Relaxed crystal structures

Pt9Si (P-62m), relaxed in r2SCAN:
{"group": "P-62m", "cell": {"a": 4.744, "c": 8.218}, "sites": [["Pt", "3f", 0.3306, 0, 0], ["Pt", "6i", 0.6586, 0, 0.2959], ["Si", "1b", 0, 0, 0.5]]}

Pt9Si (P4/m), relaxed in r2SCAN:
{"group": "P4/m", "cell": {"a": 6.078, "c": 4.073}, "sites": [["Si", "1a", 0, 0, 0], ["Pt", "1d", 0.5, 0.5, 0.5], ["Pt", "4j", 0.1962, 0.3708, 0], ["Pt", "4k", 0.2996, 0.0941, 0.5]]}

Pt9Si (Cmcm), relaxed in r2SCAN:
{"group": "Cmcm", "cell": {"a": 3.907, "b": 40.355, "c": 3.903}, "sites": [["Pt", "4c", 0, 0.0251, 0.25], ["Pt", "4c", 0, 0.4755, 0.25], ["Pt", "4c", 0, 0.9232, 0.25], ["Pt", "4c", 0, 0.5764, 0.25], ["Si", "4c", 0, 0.1127, 0.25], ["Pt", "4c", 0, 0.8511, 0.25], ["Pt", "4c", 0, 0.6488, 0.25], ["Pt", "4c", 0, 0.2007, 0.25], ["Pt", "4c", 0, 0.2993, 0.25], ["Pt", "4c", 0, 0.75, 0.25]]}

Pt9Si (P4/nmm), relaxed in r2SCAN:
{"group": "P4/nmm", "origin": 2, "cell": {"a": 3.942, "c": 78.933}, "sites": [["Pt", "2a", 0.75, 0.25, 0], ["Pt", "4f", 0.75, 0.25, 0.0379], ["Pt", "4f", 0.75, 0.25, 0.0754], ["Pt", "4f", 0.75, 0.25, 0.1126], ["Pt", "4f", 0.75, 0.25, 0.1494], ["Si", "2c", 0.25, 0.25, 0.0189], ["Si", "2c", 0.25, 0.25, 0.9434], ["Si", "2c", 0.25, 0.25, 0.0942], ["Si", "2c", 0.25, 0.25, 0.8683], ["Pt", "2c", 0.25, 0.25, 0.1759], ["Pt", "2c", 0.25, 0.25, 0.8243], ["Pt", "4f", 0.75, 0.25, 0.2008], ["Pt", "2c", 0.25, 0.25, 0.2256], ["Pt", "2c", 0.25, 0.25, 0.7742], ["Pt", "4f", 0.75, 0.25, 0.2505], ["Pt", "2c", 0.25, 0.25, 0.2755], ["Pt", "2c", 0.25, 0.25, 0.7246], ["Pt", "4f", 0.75, 0.25, 0.3004], ["Pt", "2c", 0.25, 0.25, 0.3254], ["Pt", "2c", 0.25, 0.25, 0.6746], ["Pt", "4f", 0.75, 0.25, 0.3504], ["Pt", "2c", 0.25, 0.25, 0.3753], ["Pt", "2c", 0.25, 0.25, 0.6247], ["Pt", "4f", 0.75, 0.25, 0.4002], ["Pt", "2c", 0.25, 0.25, 0.4252], ["Pt", "2c", 0.25, 0.25, 0.5748], ["Pt", "4f", 0.75, 0.25, 0.4501], ["Pt", "2c", 0.25, 0.25, 0.4751], ["Pt", "2c", 0.25, 0.25, 0.5249], ["Pt", "2b", 0.75, 0.25, 0.5]]}

Pt9Si (Cmcm), relaxed in r2SCAN:
{"group": "Cmcm", "cell": {"a": 2.795, "b": 8.949, "c": 24.62}, "sites": [["Pt", "8f", 0, 0.1374, 0.025], ["Pt", "8f", 0, 0.4123, 0.0747], ["Pt", "8f", 0, 0.6884, 0.1247], ["Pt", "8f", 0, 0.9604, 0.1763], ["Pt", "4c", 0, 0.2501, 0.25], ["Si", "4c", 0, 0.5343, 0.25]]}

Pt9Si (Cmcm), relaxed in r2SCAN:
{"group": "Cmcm", "cell": {"a": 3.959, "b": 79.611, "c": 7.85}, "sites": [["Si", "4b", 0, 0.5, 0], ["Si", "4c", 0, 0.0352, 0.25], ["Si", "8f", 0, 0.5701, -0.0082], ["Pt", "8f", 0, 0.0179, -0.0068], ["Pt", "4c", 0, 0.5177, 0.25], ["Pt", "4c", 0, 0.482, 0.25], ["Pt", "8f", 0, 0.0521, -0.0078], ["Pt", "4c", 0, 0.5528, 0.25], ["Pt", "4c", 0, 0.4487, 0.25], ["Pt", "8f", 0, 0.088, 0.0003], ["Pt", "4c", 0, 0.5878, 0.25], ["Pt", "4c", 0, 0.4115, 0.25], ["Pt", "8f", 0, 0.6141, 0.0015], ["Pt", "4c", 0, 0.1142, 0.25], ["Pt", "4c", 0, 0.8856, 0.25], ["Pt", "8f", 0, 0.1389, 0.0004], ["Pt", "4c", 0, 0.639, 0.25], ["Pt", "4c", 0, 0.3611, 0.25], ["Pt", "8f", 0, 0.6636, 0], ["Pt", "4c", 0, 0.1635, 0.25], ["Pt", "4c", 0, 0.8365, 0.25], ["Pt", "8f", 0, 0.1882, -0.0001], ["Pt", "4c", 0, 0.6882, 0.25], ["Pt", "4c", 0, 0.3118, 0.25], ["Pt", "8f", 0, 0.7128, -0.0001], ["Pt", "4c", 0, 0.2129, 0.25], ["Pt", "4c", 0, 0.7871, 0.25], ["Pt", "8f", 0, 0.2376, 0], ["Pt", "4c", 0, 0.7376, 0.25], ["Pt", "4c", 0, 0.2624, 0.25]]}

Pt9Si (C2/m), relaxed in r2SCAN:
{"group": "C2/m", "cell": {"a": 7.868, "b": 7.882, "c": 39.943, "beta": 92.91}, "sites": [["Si", "4g", 0, 0.2501, 0], ["Si", "4i", 0.2675, 0, 0.0701], ["Si", "8j", 0.0348, 0.25, 0.14], ["Pt", "4i", 0.0037, 0, 0.0356], ["Pt", "4i", 0.5141, 0, 0.0357], ["Pt", "8j", 0.259, 0.2549, 0.0357], ["Pt", "4i", 0.0207, 0, 0.1041], ["Pt", "4i", 0.5312, 0, 0.1042], ["Pt", "8j", 0.2758, 0.255, 0.1041], ["Pt", "4i", 0.044, 0, 0.1759], ["Pt", "4i", 0.5438, 0, 0.1759], ["Pt", "8j", 0.294, 0.25, 0.176], ["Pt", "4i", 0.3069, 0, 0.2283], ["Pt", "4i", 0.8068, 0, 0.2284], ["Pt", "8j", 0.0568, 0.25, 0.2279], ["Pt", "4i", 0.0692, 0, 0.2777], ["Pt", "4i", 0.5692, 0, 0.2777], ["Pt", "8j", 0.3192, 0.25, 0.2777], ["Pt", "4i", 0.3316, 0, 0.3268], ["Pt", "4i", 0.8316, 0, 0.3268], ["Pt", "8j", 0.0817, 0.25, 0.3272], ["Pt", "4i", 0.094, 0, 0.3763], ["Pt", "4i", 0.594, 0, 0.3763], ["Pt", "8j", 0.344, 0.25, 0.3763], ["Pt", "4i", 0.3565, 0, 0.4257], ["Pt", "4i", 0.8564, 0, 0.4257], ["Pt", "8j", 0.1064, 0.25, 0.4256], ["Pt", "4i", 0.1188, 0, 0.4752], ["Pt", "4i", 0.6188, 0, 0.4752], ["Pt", "8j", 0.3688, 0.25, 0.4752]]}

Pt9Si (Pmma), relaxed in r2SCAN:
{"group": "Pmma", "cell": {"a": 13.243, "b": 3.837, "c": 6.082}, "sites": [["Pt", "2a", 0, 0, 0], ["Pt", "4j", 0.0492, 0.5, 0.3042], ["Pt", "4i", 0.1008, 0, 0.5942], ["Pt", "4j", 0.1458, 0.5, 0.925], ["Pt", "2f", 0.25, 0.5, 0.5068], ["Pt", "2e", 0.25, 0, 0.1949], ["Si", "2e", 0.25, 0, 0.8069]]}

Pt9Si (P4/nmm), relaxed in r2SCAN:
{"group": "P4/nmm", "origin": 2, "cell": {"a": 5.549, "c": 20.278}, "sites": [["Si", "2a", 0.75, 0.25, 0], ["Si", "2c", 0.25, 0.25, 0.1394], ["Pt", "8j", 0.5044, 0.5044, 0.0699], ["Pt", "8j", 0.5068, 0.5068, 0.204], ["Pt", "4f", 0.75, 0.25, 0.3051], ["Pt", "2c", 0.25, 0.25, 0.3056], ["Pt", "2c", 0.25, 0.25, 0.6955], ["Pt", "8j", 0.4997, 0.4997, 0.4028], ["Pt", "2b", 0.75, 0.25, 0.5], ["Pt", "2c", 0.25, 0.25, 0.5008]]}

Pt9Si (Pmma), relaxed in r2SCAN:
{"group": "Pmma", "cell": {"a": 3.944, "b": 3.937, "c": 39.522}, "sites": [["Pt", "2e", 0.25, 0, 0.025], ["Pt", "2e", 0.25, 0, 0.1247], ["Pt", "2e", 0.25, 0, 0.2241], ["Pt", "2e", 0.25, 0, 0.3268], ["Pt", "2e", 0.25, 0, 0.3998], ["Pt", "2e", 0.25, 0, 0.4727], ["Pt", "2e", 0.25, 0, 0.7258], ["Pt", "2e", 0.25, 0, 0.8257], ["Pt", "2e", 0.25, 0, 0.925], ["Pt", "2f", 0.25, 0.5, 0.0749], ["Pt", "2f", 0.25, 0.5, 0.1746], ["Pt", "2f", 0.25, 0.5, 0.2738], ["Pt", "2f", 0.25, 0.5, 0.5272], ["Pt", "2f", 0.25, 0.5, 0.6002], ["Pt", "2f", 0.25, 0.5, 0.6732], ["Pt", "2f", 0.25, 0.5, 0.776], ["Pt", "2f", 0.25, 0.5, 0.8752], ["Pt", "2f", 0.25, 0.5, 0.975], ["Si", "2e", 0.25, 0, 0.6378], ["Si", "2f", 0.25, 0.5, 0.4374]]}
